Relaxed structures from a DFT study of the recoil ejection of N from the surface of a rearranged form of bare β-Si3N4(0001)

They can include metastable forms, forms that only their symmetry keeps from distorting, and reference structures, such as a clean host or a free molecule. Many lattices were held, and may come from another functional. Learned potentials proposed many of the starting structures, and made any amorphous part.

A slab (18 H, 60 N and 45 Si atoms), relaxed in r2SCAN with the first 60 atoms held:
123
Lattice="13.1581 0 0 -6.5791 11.3953 0 0 0 21.5" pbc="T T F"
H 10.907 0.976 2
H 6.859 1.361 2
H 1.971 1.461 2
H 4.328 4.775 2
H 0.28 5.159 2
H 8.55 5.26 2
H -2.251 8.573 2
H 6.859 8.957 2
H 1.971 9.058 2
H 4.546 1.866 2.36
H -0.657 2.727 2.36
H 9.268 3.005 2.359
H -2.033 5.664 2.36
H 5.922 6.525 2.36
H 2.689 6.803 2.359
H 4.546 9.463 2.36
H -0.657 10.323 2.36
H -3.89 10.602 2.359
N 8.772 0 3.197
Si 10.487 0.212 3.197
Si 7.731 1.379 3.197
Si 1.52 2.207 3.197
N -0.203 2.392 3.197
N 4.609 2.426 3.197
N 8.752 2.779 3.197
N 2.193 3.798 3.197
Si 3.908 4.011 3.197
Si 1.152 5.177 3.197
Si 8.099 6.006 3.197
N -1.97 6.225 3.197
N 6.376 6.191 3.197
N 2.173 6.577 3.197
N -4.386 7.597 3.197
Si -2.672 7.809 3.197
Si 7.731 8.975 3.197
Si 1.52 9.804 3.197
N -0.203 9.989 3.197
N 4.609 10.023 3.197
N -4.406 10.375 3.197
N 4.386 0 4.649
N 10.985 1.02 4.649
N 1.97 1.372 4.649
N 6.782 1.406 4.649
Si 5.059 1.591 4.649
Si -1.152 2.42 4.649
Si 9.251 3.586 4.649
N -2.193 3.799 4.649
N 4.406 4.818 4.649
N 0.203 5.205 4.649
N 8.549 5.171 4.649
Si -1.52 5.389 4.649
Si 5.427 6.218 4.649
Si 2.672 7.384 4.649
N 4.386 7.597 4.649
N -2.173 8.617 4.649
N 1.97 8.969 4.649
N 6.782 9.003 4.649
Si 5.059 9.188 4.649
Si -1.152 10.017 4.649
Si -3.908 11.183 4.649
Si 10.497 0.203 6.066
Si 7.809 1.312 6.068
Si 1.441 2.179 6.114
N 4.734 2.447 6.146
N -0.248 2.496 6.104
N 8.772 2.771 6.102
N 2.232 3.707 6.085
Si 3.917 4.001 6.066
Si 1.23 5.111 6.068
Si 8.02 5.979 6.113
N -1.845 6.246 6.146
N 6.331 6.295 6.104
N 2.193 6.569 6.102
N 8.812 7.505 6.085
Si -2.662 7.801 6.066
Si 7.809 8.909 6.067
Si 1.441 9.777 6.114
N 4.735 10.043 6.146
N -0.248 10.093 6.104
N -4.386 10.367 6.102
N 2.233 11.304 6.085
N 10.765 1.302 7.317
N 4.186 5.1 7.317
N -2.393 8.899 7.317
N 1.612 1.214 7.514
N 8.192 5.013 7.513
N 1.612 8.811 7.514
N 6.997 1.123 7.626
Si 5.327 1.724 7.647
Si -1.208 2.53 7.566
Si 9.272 3.677 7.575
N 0.418 4.921 7.626
Si -1.252 5.522 7.647
Si 5.372 6.329 7.566
Si 2.693 7.475 7.576
N 6.997 8.72 7.626
Si 5.327 9.32 7.647
Si -1.207 10.127 7.566
Si -3.886 11.274 7.575
N 4.414 0.203 7.794
N -2.165 4.001 7.793
N 4.414 7.799 7.794
Si 0.411 0.406 8.607
Si 6.99 4.206 8.606
Si 0.411 8.003 8.607
N 5.515 3.063 8.728
N -1.064 6.861 8.727
N 5.515 10.659 8.727
Si 8.246 1.397 8.842
Si 1.668 5.195 8.841
Si -4.911 8.994 8.841
Si 10.98 0.599 8.891
Si 4.402 4.398 8.89
Si -2.178 8.196 8.891
N -0.664 1.711 9.042
N 8.329 3.088 8.972
N 5.915 5.509 9.042
N 1.75 6.886 8.972
N -0.664 9.307 9.041
N -4.829 10.684 8.972
N 9.416 0.476 9.496
N 2.838 4.274 9.497
N -3.742 8.073 9.497
